Relaxed structures from a DFT study of these cases:
- the reaction Hf* + Cl* + H(Me2amd)(g) → Hf(Me2amd)* + HCl(g) (Me2amd = N,N'-dimethylacetamidinate) at a top Hf atom (originally bonded to 4 O and 3 Cl) on chlorinated monoclinic HfO2(-111), with 9.2 Cl per nm²
- the reaction Hf(Me2amd)* + 3 Cl* → Hf vacancy + HfCl3(Me2amd)(g) (Me2amd = N,N'-dimethylacetamidinate) at a top Hf atom (originally bonded to 4 O and 3 Cl) on chlorinated monoclinic HfO2(-111), with 9.2 Cl per nm²
- the reaction Hf* + 4 Cl* → Hf vacancy + HfCl4(g) at a top Hf atom (originally bonded to 4 O and 3 Cl) on chlorinated monoclinic HfO2(-111), with 9.2 Cl per nm²
- the reaction Hf* + 4 Cl* + H(Me2amd)(g) → Hf vacancy + HfCl3(Me2amd)(g) + HCl(g) (Me2amd = N,N'-dimethylacetamidinate) at a top Hf atom (originally bonded to 4 O and 3 Cl) on chlorinated monoclinic HfO2(-111), with 9.2 Cl per nm²
- a top Hf atom (originally bonded to 4 O and 3 Cl) carrying 1 Me2amd (the surface has 1 Cl fewer; Me2amd = N,N'-dimethylacetamidinate) on chlorinated monoclinic HfO2(-111), with 9.2 Cl per nm²

They can include metastable forms and reference structures, such as a clean host or a free molecule. Learned potentials proposed many of the starting structures, and made any amorphous part.

A slab (C4Cl23H9Hf36N2O60), relaxed in r2SCAN+rVV10 with the first 42 atoms held:
134
Lattice="11.8704 0 0 -4.9449 11.0328 0 0 0 30" pbc="T T F"
Cl 4.511 2.11 6
Cl -1.092 5.788 6.001
Cl 5.171 9.465 6
Cl -0.351 2.509 6.469
Cl 5.913 6.187 6.468
Cl 0.31 9.863 6.469
Cl 7.944 3.608 6.684
Cl 2.34 7.286 6.684
Cl -3.265 10.963 6.684
Cl 7.888 0.628 6.99
Cl 2.283 4.305 6.99
Cl -3.322 7.982 6.99
O 10.39 0.469 8.192
Hf 9.594 2.335 8.177
O 4.785 4.146 8.191
Hf 3.989 6.012 8.177
O -0.821 7.824 8.192
Hf -1.616 9.69 8.177
Hf 3.752 2.41 8.281
Hf -1.853 6.087 8.281
Hf 4.413 9.765 8.281
O 4.139 0.48 8.472
O -1.466 4.158 8.473
O 4.799 7.835 8.473
Hf 6.124 0.074 8.667
Hf 0.519 3.752 8.666
Hf 6.784 7.429 8.666
O 1.78 2.051 8.759
O 8.045 5.729 8.76
O 2.44 9.406 8.759
Hf 0.452 0.42 8.874
Hf 6.717 4.098 8.874
Hf 1.112 7.775 8.874
O 5.896 2.092 9.122
O 0.29 5.77 9.121
O 6.556 9.447 9.121
O -0.585 2.196 9.509
O 5.681 5.873 9.509
O 0.076 9.551 9.509
O 8.383 2.891 9.671
O 2.777 6.569 9.671
O -2.828 10.246 9.671
O 3.766 2.912 10.355
O -1.873 6.594 10.417
O 4.451 10.288 10.413
O 6.627 0.184 10.731
O 0.997 3.866 10.729
O 7.282 7.552 10.766
O 0.231 0.269 10.996
O 6.488 3.97 10.968
O 0.887 7.652 10.993
Hf 5.474 1.998 11.227
Hf -0.201 5.712 11.284
Hf 6.103 9.374 11.309
O 4.847 7.764 11.412
O 4.213 0.401 11.496
O -1.423 4.083 11.5
Hf -0.271 2.289 11.599
Hf 5.989 5.968 11.56
Hf 0.39 9.649 11.645
Hf 8.503 3.491 11.733
Hf 2.919 7.191 11.704
Hf -2.673 10.812 11.681
O 4.049 5.372 11.824
O -1.552 9.038 11.83
O 9.682 1.69 11.882
Hf 2.788 3.77 11.902
Hf 8.405 0.089 11.975
Hf -2.791 7.402 12.053
O 1.782 1.817 12.274
O 2.448 9.213 12.274
O 7.94 5.514 12.373
O 7.229 1.937 12.456
O 1.591 5.599 12.469
O -3.953 9.272 12.576
O 4.5 2.858 12.788
O -1.1 6.539 12.923
O 5.162 10.149 12.964
O -0.112 2.804 13.587
O 0.504 10.017 13.672
O 8.827 3.574 13.845
O 3.053 7.302 13.782
O -2.313 11.005 13.801
Cl 5.737 6.642 13.95
O 2.533 3.743 14.025
O 8.041 0.028 14.084
O -3.213 7.314 14.222
Hf 1.533 1.709 14.405
Hf 2.2 9.04 14.443
Hf 1.927 5.725 14.523
O 0.228 0.143 14.592
O 6.454 3.799 14.604
Hf 7.805 5.359 14.64
Hf 7.604 1.992 14.68
Hf 4.541 3.142 14.735
Hf -3.438 9.371 14.66
O 5.636 1.377 14.844
O -1.47 8.944 14.938
Hf -1.261 3.531 15.042
O 0.124 5.119 15.006
O 0.929 7.507 15.034
Hf 5.142 10.736 14.951
Hf -1.094 6.925 15.094
Hf -0.696 10.898 15.14
O 9.706 1.649 15.152
O 3.287 1.734 15.466
O -2.267 5.216 15.5
O 3.693 9.389 15.843
Cl 6.507 8.739 16
Cl 3.711 5.124 16.246
Cl 0.487 2.627 16.612
Cl 0.971 9.943 16.81
Cl 7.041 5.713 16.898
Cl -2.662 10.527 16.878
Cl 7.528 2.224 17.08
Cl -1.377 7.213 17.468
Cl 10.285 0.169 17.642
H 1.063 6.963 17.899
Hf 3.532 9.539 17.89
N 2.993 7.531 18.401
H 2.065 5.631 18.481
C 1.834 6.69 18.614
N 5.01 8.327 18.787
H 6.945 7.507 18.94
C 4.178 7.3 18.975
H 6.843 9.269 18.992
H 5.355 5.568 19.194
C 6.359 8.35 19.313
H 1.412 6.836 19.614
C 4.556 6.082 19.736
Cl 2.531 10.633 19.72
H 3.719 5.403 19.87
H 6.355 8.328 20.408
H 4.958 6.363 20.711

A molecule (C4Cl3H9HfN2), relaxed in r2SCAN+rVV10:
19
C4Cl3H9HfN2
Hf 0.469 2.055 -0.523
Cl -0.833 2.87 -2.31
Cl -0.108 3.622 1.144
Cl 2.719 2.325 -1.018
N 0.32 0.494 0.969
C 0.347 0.269 2.394
C -0.026 -0.447 0.091
C -0.394 -1.839 0.476
N -0.021 0.032 -1.149
C -0.433 -0.728 -2.306
H 0.496 1.224 2.892
H -0.59 -0.161 2.762
H 1.167 -0.396 2.684
H -1.375 -1.839 0.959
H -0.432 -2.499 -0.386
H 0.32 -2.228 1.202
H -1.416 -1.19 -2.17
H -0.499 -0.051 -3.155
H 0.289 -1.512 -2.555
